Relaxed structures: Zn0.125Cd0.875Se/Zn0.4375Cd0.5625S0.25Se0.75 on Zn0.25Cd0.75Se(001)

Each layer is strained to the substrate's lattice, and an alloy is one quasirandom cell.

Bulk Zn0.4375Cd0.5625S0.25Se0.75, strained in its (001) plane (9 Cd, 4 S, 12 Se and 7 Zn atoms), relaxed in r2SCAN+rVV10:
32
Lattice="8.4825 0 0 0 8.4825 0 0 0 11.2152" pbc="T T T"
Cd 4.158 0.122 0.705
Zn 4.195 4.122 0.653
Zn 0.033 4.179 0.717
Zn 0.09 0.077 0.775
Se 6.348 4.107 1.945
Se 2.129 4.123 2.01
S 2.009 0.132 2.109
Se 6.469 0.112 2.065
Zn 2.078 2.096 3.396
Zn 6.406 2.15 3.438
Cd 6.414 6.312 3.447
Cd 2.084 6.391 3.369
Se 4.223 2.108 4.653
Se 0.025 2.231 4.79
Se 4.214 6.372 4.893
Se 0.051 6.253 5.034
Cd 0.09 0.084 6.346
Cd 4.15 0.083 6.337
Zn 0.101 4.157 6.336
Cd 4.143 4.16 6.315
Se 6.472 4.212 7.616
S 2.002 4.092 7.736
Se 6.354 0.015 7.763
S 2.13 0.147 7.88
Zn 2.13 2.165 9.126
Cd 2.078 6.319 9.063
Cd 6.412 6.311 9.208
Cd 6.33 2.164 9.257
S 4.083 2.243 10.47
Se 0.134 2.114 10.584
Se 4.203 6.255 10.639
Se 0.052 6.378 10.769

A superlattice of the two layers (32 Cd, 5 S, 43 Se and 16 Zn atoms), relaxed in r2SCAN:
96
Lattice="8.4825 0 0 0 8.4825 0 0 0 35.2565" pbc="T T T"
Cd 4.266 4.143 0.726
Cd 4.278 0.073 0.777
Zn 8.435 0.079 0.766
Cd 8.447 4.176 0.764
Se 2.003 0.044 2.155
Se 6.468 0.145 2.289
Se 2.128 4.224 2.259
Se 6.345 4.111 2.37
Cd 2.105 6.406 3.734
Cd 6.375 6.39 3.742
Cd 2.11 2.102 3.815
Zn 6.384 2.11 3.805
Se 4.358 2.113 5.238
Se 8.373 2.127 5.266
Se 0.004 6.362 5.329
Se 4.236 6.368 5.304
Cd 4.259 0.017 6.859
Cd 8.47 0.02 6.864
Cd 4.263 4.223 6.869
Cd 8.473 4.227 6.88
Se 2.124 0.01 8.424
Se 6.365 0.001 8.448
Se 2.121 4.24 8.458
Se 6.374 4.242 8.484
Cd 2.102 2.106 10.032
Cd 6.396 2.101 10.038
Cd 2.1 6.385 10.038
Cd 6.391 6.382 10.04
Se 4.25 2.123 11.569
Se 4.255 6.362 11.586
Se 0.008 2.001 11.661
Se 8.477 6.491 11.674
Zn 8.474 0.015 13.139
Cd 4.296 4.232 13.148
Cd 8.465 4.24 13.085
Cd 4.279 0.011 13.15
Se 2.018 8.461 14.549
Se 6.49 0.097 14.645
Se 2.117 4.27 14.624
Se 6.406 4.155 14.743
Cd 2.091 2.107 16.114
Zn 6.425 2.101 16.113
Cd 2.08 6.382 16.192
Cd 6.422 6.397 16.18
Se 4.366 2.176 17.494
Se 8.388 2.097 17.619
Se 4.253 6.288 17.704
Se 0.009 6.392 17.835
Zn 4.283 4.163 18.957
Zn 8.461 4.174 18.978
Zn 0.031 0.082 19.079
Cd 4.233 0.069 19.1
Se 2.131 4.097 20.235
Se 6.371 4.135 20.336
S 1.993 0.138 20.383
Se 6.5 0.095 20.498
Cd 2.068 6.366 21.639
Zn 2.077 2.099 21.696
Zn 6.414 2.163 21.816
Cd 6.432 6.302 21.882
Se 4.206 2.113 23
Se 0.051 2.238 23.149
Se 4.172 6.376 23.231
Se 0.102 6.255 23.407
Cd 0.09 0.093 24.724
Cd 4.139 0.084 24.696
Zn 0.119 4.157 24.711
Cd 4.137 4.168 24.67
Se 6.472 4.21 25.981
Se 6.343 0.012 26.146
S 2.01 4.092 26.119
S 2.131 0.147 26.271
Zn 2.129 2.17 27.52
Cd 2.072 6.315 27.459
Cd 6.324 2.171 27.648
Cd 6.405 6.298 27.602
S 4.071 2.259 28.882
Se 0.135 2.127 28.988
Se 4.192 6.221 29.046
Se 0.046 6.362 29.171
Cd 4.122 0.106 30.283
Zn 4.158 4.111 30.331
Zn 0.093 0.076 30.384
Zn 0.036 4.175 30.374
Se 6.439 0.122 31.614
Se 6.346 4.09 31.603
S 2.007 0.11 31.737
Se 2.097 4.126 31.738
Cd 6.382 6.35 33.011
Zn 2.055 2.042 33.077
Zn 6.392 2.097 33.065
Cd 2.06 6.42 33.117
Se 4.234 2.086 34.316
Se 8.458 2.021 34.468
Se 4.258 6.366 34.566
Se 8.421 6.476 34.693
